Relaxed point defects in Mg4CdTe5 (P3m1)

Each is one defect in a periodic cell, named by the atoms that it adds and removes. Nearby atoms may have rearranged, and its site needn't be the most stable one. Unless it was free, the lattice is the bulk crystal's, which may come from another functional.

Bi in place of one Te atom (BiCd8Mg32Te39, charge +1), relaxed in r2SCAN+rVV10:
80
Lattice="9.1393 0 0 4.5697 7.9149 0 0 0 37.2344" pbc="T T T"
Mg 6.875 3.998 0.029
Mg 4.593 0.005 0.067
Mg 2.315 3.934 0.094
Te 4.624 2.646 0.923
Te 9.142 2.649 0.903
Te 6.864 6.63 0.911
Te 11.473 6.603 0.873
Mg 4.569 2.625 3.727
Mg 9.117 2.625 3.711
Mg 6.835 6.592 3.719
Mg 11.424 6.587 3.688
Te 11.406 3.944 4.573
Te 6.843 3.954 4.604
Te 9.132 7.891 4.584
Te 13.689 7.906 4.601
Mg 4.59 0.016 7.381
Mg 9.152 0.024 7.394
Mg 2.299 3.976 7.371
Mg 6.872 3.984 7.396
Te 4.587 2.659 8.271
Te 9.16 2.666 8.288
Te 6.873 6.626 8.285
Te 11.444 6.612 8.279
Mg 4.548 2.621 11.052
Mg 9.119 2.627 11.071
Mg 6.83 6.586 11.065
Mg 11.406 6.571 11.059
Te 6.825 3.944 11.973
Te 11.406 3.934 11.989
Te 9.121 7.894 11.968
Te 13.678 7.899 11.983
Mg 4.593 0.006 14.735
Mg 6.856 3.986 14.745
Mg 9.137 0.032 14.755
Mg 2.312 3.967 14.762
Te 6.866 6.634 15.642
Te 4.598 2.635 15.668
Te 9.146 2.677 15.651
Te 11.439 6.608 15.677
Cd 9.067 2.624 18.445
Cd 6.804 6.586 18.43
Cd 4.549 2.553 18.462
Cd 11.354 6.545 18.472
Te 2.275 3.899 19.445
Te 6.803 3.977 19.478
Te 13.662 7.91 19.451
Te 9.1 7.862 19.569
Mg 9.169 0.091 22.188
Mg 2.364 3.895 22.178
Mg 6.794 4.122 22.228
Mg 9.135 7.881 22.338
Te 9.108 2.769 23.042
Te 11.5 6.533 23.085
Te 4.641 2.614 23.193
Te 6.777 6.721 23.349
Cd 8.968 2.784 25.783
Cd 11.576 5.94 25.78
Cd 5.495 6.529 25.898
Cd 4.859 2.569 25.986
Te 6.855 4.328 27.011
Te 2.382 3.478 27.051
Te 10.048 7.903 27.13
Bi 8.433 0.513 27.434
Mg 6.84 4.039 29.818
Mg 2.388 3.814 29.871
Mg 9.399 7.852 29.954
Mg 9.114 0.025 30.339
Te 6.973 6.689 30.668
Te 4.693 2.575 30.776
Te 9.132 2.759 30.769
Te 11.521 6.377 30.921
Mg 6.902 6.618 33.518
Mg 4.617 2.596 33.605
Mg 9.125 2.68 33.605
Mg 11.434 6.485 33.736
Te 0.014 0.001 34.373
Te 6.845 4.001 34.439
Te 2.318 3.841 34.521
Te 9.164 7.88 34.483
Mg 0.031 0.026 37.216

Bi in place of one Te atom (BiCd18Mg72Te89, charge -1), relaxed in r2SCAN+rVV10:
180
Lattice="13.709 0 0 6.8545 11.8723 0 0 0 37.2344" pbc="T T T"
Te 4.581 2.647 0.905
Te 9.148 2.649 0.907
Te 13.72 2.652 0.905
Te 6.866 6.601 0.907
Te 11.436 6.607 0.906
Te 16.004 6.608 0.906
Te 9.152 10.561 0.906
Te 13.721 10.56 0.906
Te 18.289 10.562 0.906
Mg 4.562 2.631 3.686
Mg 9.13 2.629 3.688
Mg 13.7 2.631 3.686
Mg 6.845 6.588 3.688
Mg 11.415 6.588 3.687
Mg 15.983 6.588 3.687
Mg 9.131 10.544 3.687
Mg 13.7 10.545 3.687
Mg 18.27 10.545 3.687
Te 11.416 3.949 4.605
Te 15.985 3.949 4.604
Te 6.847 3.95 4.605
Te 9.13 7.906 4.606
Te 13.699 7.908 4.606
Te 18.268 7.907 4.605
Te 11.415 11.865 4.604
Te 15.985 11.863 4.606
Te 20.556 11.865 4.601
Mg 0.012 0.011 7.39
Mg 4.579 0.01 7.393
Mg 9.151 0.009 7.395
Mg 2.296 3.967 7.392
Mg 6.866 3.968 7.393
Mg 11.436 3.966 7.393
Mg 4.581 7.926 7.394
Mg 9.152 7.925 7.394
Mg 13.72 7.925 7.394
Te 4.581 2.649 8.304
Te 9.151 2.648 8.306
Te 13.721 2.647 8.306
Te 6.866 6.606 8.304
Te 11.436 6.604 8.306
Te 16.004 6.605 8.306
Te 9.148 10.564 8.306
Te 13.718 10.563 8.306
Te 18.293 10.564 8.306
Mg 4.559 2.628 11.1
Mg 9.129 2.629 11.101
Mg 13.699 2.628 11.102
Mg 6.845 6.586 11.1
Mg 11.415 6.587 11.101
Mg 15.984 6.585 11.101
Mg 9.129 10.544 11.102
Mg 13.698 10.544 11.101
Mg 18.271 10.544 11.102
Te 6.844 3.948 12.004
Te 11.415 3.949 12.004
Te 15.983 3.947 12.008
Te 9.13 7.905 12.005
Te 13.7 7.905 12.004
Te 18.268 7.905 12.003
Te 11.414 11.863 12.008
Te 15.984 11.862 12.003
Te 20.555 11.863 12.011
Mg 0.014 0.012 14.814
Mg 4.581 0.01 14.812
Mg 9.151 0.01 14.808
Mg 2.297 3.969 14.812
Mg 6.867 3.968 14.807
Mg 11.438 3.968 14.809
Mg 4.582 7.926 14.808
Mg 9.153 7.927 14.809
Mg 13.72 7.925 14.807
Te 4.583 2.65 15.689
Te 9.152 2.649 15.687
Te 13.722 2.65 15.694
Te 6.868 6.607 15.687
Te 11.437 6.606 15.689
Te 16.005 6.609 15.688
Te 9.152 10.564 15.694
Te 13.721 10.562 15.689
Te 18.292 10.564 15.689
Cd 4.554 2.621 18.533
Cd 9.119 2.623 18.531
Cd 13.692 2.617 18.543
Cd 6.836 6.576 18.531
Cd 11.406 6.58 18.533
Cd 15.978 6.58 18.532
Cd 9.119 10.538 18.542
Cd 13.694 10.534 18.533
Cd 18.265 10.539 18.538
Te 6.841 3.944 19.522
Te 11.406 3.947 19.51
Te 15.986 3.948 19.511
Te 9.124 7.898 19.511
Te 13.697 7.9 19.519
Te 18.268 7.901 19.511
Te 11.418 11.86 19.511
Te 15.979 11.863 19.51
Te 20.55 11.859 19.527
Mg 4.585 0.014 22.324
Mg 9.156 0.015 22.322
Mg 2.303 3.975 22.323
Mg 6.873 3.975 22.338
Mg 11.443 3.974 22.323
Mg 4.585 7.933 22.324
Mg 9.158 7.93 22.324
Mg 13.724 7.93 22.333
Mg 0.019 0.014 22.352
Te 4.588 2.654 23.201
Te 9.158 2.653 23.201
Te 13.729 2.673 23.15
Te 6.871 6.615 23.202
Te 11.441 6.61 23.195
Te 16.011 6.613 23.193
Te 9.173 10.558 23.157
Te 13.726 10.569 23.192
Te 18.279 10.561 23.154
Cd 13.71 2.506 26.012
Cd 11.391 6.563 26.047
Cd 15.987 6.573 26.042
Cd 13.684 10.546 26.04
Cd 9.026 10.59 26.023
Cd 18.338 10.592 26.022
Cd 4.546 2.615 26.055
Cd 9.147 2.616 26.055
Cd 6.838 6.604 26.056
Te 11.445 3.937 27.003
Te 15.975 3.95 27.011
Te 6.852 3.951 27.013
Te 9.14 7.918 27.007
Te 13.693 7.9 27.016
Te 18.255 7.915 27.009
Te 11.406 11.849 27.012
Te 15.974 11.85 27.011
Bi 20.537 11.851 27.13
Mg 4.582 0.01 29.787
Mg 9.163 0.01 29.786
Mg 2.298 3.97 29.786
Mg 6.874 3.973 29.795
Mg 11.45 3.967 29.779
Mg 4.587 7.941 29.784
Mg 9.155 7.938 29.783
Mg 13.725 7.928 29.802
Mg 0.021 0.018 29.9
Te 4.587 2.651 30.718
Te 9.161 2.652 30.717
Te 6.87 6.614 30.718
Te 11.436 6.607 30.718
Te 16.015 6.61 30.719
Te 13.727 10.57 30.72
Te 13.728 2.686 30.766
Te 9.185 10.552 30.767
Te 18.271 10.555 30.765
Mg 4.561 2.629 33.495
Mg 9.132 2.63 33.495
Mg 13.701 2.642 33.522
Mg 6.845 6.589 33.496
Mg 11.415 6.586 33.494
Mg 15.985 6.587 33.494
Mg 9.141 10.539 33.523
Mg 13.7 10.544 33.495
Mg 18.261 10.538 33.523
Te 6.845 3.95 34.429
Te 2.285 3.954 34.442
Te 11.408 3.953 34.442
Te 4.56 7.896 34.444
Te 9.131 7.897 34.441
Te 13.699 7.905 34.43
Te 11.424 11.869 34.442
Te 15.977 11.868 34.442
Te 20.556 11.865 34.44
Mg 0.011 0.011 37.216
Mg 4.583 0.009 37.216
Mg 9.149 0.011 37.216
Mg 2.298 3.97 37.216
Mg 6.864 3.965 37.209
Mg 11.432 3.969 37.217
Mg 4.582 7.922 37.218
Mg 9.149 7.922 37.216
Mg 13.72 7.924 37.209

Bi in place of one Te atom (BiCd18Mg72Te89, atomic moments summing to 0.7 μB), relaxed in r2SCAN+rVV10:
180
Lattice="13.709 0 0 6.8545 11.8723 0 0 0 37.2344" pbc="T T T"
Te 4.576 2.644 0.896
Te 9.14 2.644 0.896
Te 13.713 2.648 0.894
Te 6.857 6.595 0.896
Te 11.431 6.605 0.896
Te 15.997 6.605 0.896
Te 9.147 10.556 0.894
Te 13.717 10.554 0.896
Te 18.285 10.557 0.896
Mg 4.558 2.629 3.686
Mg 9.126 2.626 3.687
Mg 13.696 2.63 3.685
Mg 6.841 6.585 3.686
Mg 11.412 6.585 3.686
Mg 15.98 6.586 3.687
Mg 9.128 10.542 3.686
Mg 13.697 10.542 3.686
Mg 18.267 10.543 3.687
Te 6.844 3.948 4.595
Te 11.411 3.947 4.594
Te 15.982 3.947 4.595
Te 9.127 7.905 4.595
Te 13.696 7.904 4.596
Te 18.265 7.905 4.596
Te 11.412 11.863 4.595
Te 15.982 11.86 4.596
Te 20.553 11.864 4.592
Mg 0.007 0.007 7.384
Mg 4.576 0.007 7.386
Mg 9.148 0.006 7.388
Mg 2.293 3.964 7.387
Mg 6.863 3.965 7.386
Mg 11.432 3.965 7.386
Mg 4.578 7.922 7.387
Mg 9.148 7.923 7.386
Mg 13.717 7.923 7.387
Te 4.579 2.645 8.295
Te 9.148 2.645 8.295
Te 13.716 2.643 8.295
Te 6.863 6.603 8.294
Te 11.432 6.603 8.295
Te 16.001 6.602 8.296
Te 9.143 10.56 8.296
Te 13.715 10.561 8.295
Te 18.288 10.56 8.297
Mg 4.553 2.623 11.086
Mg 9.124 2.626 11.085
Mg 13.694 2.625 11.087
Mg 6.84 6.582 11.086
Mg 11.41 6.583 11.086
Mg 15.979 6.582 11.087
Mg 9.125 10.541 11.087
Mg 13.695 10.541 11.086
Mg 18.266 10.541 11.088
Te 6.838 3.943 11.991
Te 11.409 3.946 11.992
Te 15.979 3.944 11.998
Te 9.126 7.902 11.992
Te 13.695 7.903 11.992
Te 18.265 7.902 11.994
Te 11.411 11.858 11.997
Te 15.981 11.86 11.992
Te 20.55 11.86 12
Mg 0.007 0.007 14.79
Mg 4.576 0.004 14.788
Mg 9.144 0.004 14.784
Mg 2.29 3.963 14.789
Mg 6.858 3.961 14.784
Mg 11.429 3.963 14.785
Mg 4.574 7.92 14.785
Mg 9.144 7.92 14.785
Mg 13.712 7.919 14.783
Te 4.575 2.641 15.679
Te 9.142 2.642 15.675
Te 13.713 2.645 15.678
Te 6.858 6.599 15.675
Te 11.428 6.601 15.677
Te 15.997 6.602 15.677
Te 9.145 10.557 15.678
Te 13.715 10.556 15.679
Te 18.284 10.559 15.675
Cd 4.539 2.611 18.507
Cd 9.103 2.614 18.503
Cd 13.677 2.617 18.508
Cd 6.822 6.563 18.503
Cd 11.396 6.57 18.505
Cd 15.96 6.57 18.504
Cd 9.112 10.524 18.507
Cd 13.678 10.523 18.506
Cd 18.245 10.526 18.502
Te 6.824 3.932 19.51
Te 11.391 3.935 19.496
Te 15.969 3.937 19.502
Te 9.11 7.886 19.496
Te 13.682 7.891 19.511
Te 18.251 7.89 19.499
Te 11.401 11.848 19.504
Te 20.536 11.85 19.487
Te 15.965 11.851 19.5
Mg 0.015 0.014 22.277
Mg 4.57 0.002 22.296
Mg 9.119 0.013 22.288
Mg 6.844 3.955 22.305
Mg 11.411 3.963 22.286
Mg 15.993 3.963 22.294
Mg 4.567 7.895 22.286
Mg 9.135 7.904 22.285
Mg 13.706 7.916 22.304
Te 13.699 2.654 23.141
Te 9.141 10.54 23.144
Te 18.276 10.554 23.116
Te 4.56 2.635 23.194
Te 9.131 2.641 23.193
Te 6.849 6.593 23.193
Te 11.42 6.596 23.181
Te 15.99 6.598 23.199
Te 13.706 10.555 23.199
Cd 18.249 10.509 25.911
Cd 13.576 2.537 25.968
Cd 4.502 2.589 26.026
Cd 9.102 2.621 26.025
Cd 6.825 6.546 26.026
Cd 15.957 6.549 26.028
Cd 11.392 6.563 26.01
Cd 8.976 10.448 25.965
Cd 13.654 10.526 26.028
Te 6.795 3.906 27.018
Te 15.911 3.9 26.998
Te 11.376 3.955 27.022
Te 9.119 7.847 27.027
Te 13.687 7.892 27.02
Te 18.263 7.91 27.016
Te 11.324 11.811 26.995
Te 15.998 11.841 27.01
Bi 20.552 11.866 27.181
Mg 4.564 0.001 29.797
Mg 9.151 0.006 29.817
Mg 6.852 3.957 29.811
Mg 11.429 3.959 29.81
Mg 15.992 3.959 29.796
Mg 4.578 7.927 29.818
Mg 9.138 7.92 29.815
Mg 13.709 7.917 29.815
Mg 0.02 0.018 30.023
Te 4.565 2.637 30.709
Te 9.14 2.642 30.717
Te 6.853 6.596 30.719
Te 11.423 6.598 30.719
Te 16.002 6.599 30.707
Te 13.711 10.563 30.702
Te 13.714 2.691 30.786
Te 9.182 10.535 30.784
Te 18.26 10.547 30.764
Mg 4.551 2.622 33.505
Mg 9.121 2.623 33.511
Mg 6.834 6.58 33.513
Mg 11.408 6.581 33.511
Mg 15.978 6.581 33.504
Mg 13.692 10.539 33.501
Mg 13.692 2.648 33.565
Mg 9.14 10.527 33.563
Mg 18.252 10.535 33.55
Te 6.835 3.941 34.418
Te 11.393 3.95 34.441
Te 2.283 3.952 34.439
Te 9.12 7.884 34.44
Te 13.695 7.902 34.418
Te 18.26 7.893 34.435
Te 11.422 11.864 34.437
Te 15.967 11.862 34.433
Te 20.551 11.863 34.432
Mg 0.006 0.007 37.227
Mg 4.58 0.006 37.226
Mg 9.144 0.006 37.224
Mg 2.294 3.967 37.227
Mg 6.858 3.96 37.211
Mg 11.423 3.966 37.228
Mg 4.575 7.918 37.225
Mg 9.142 7.914 37.227
Mg 13.714 7.92 37.212
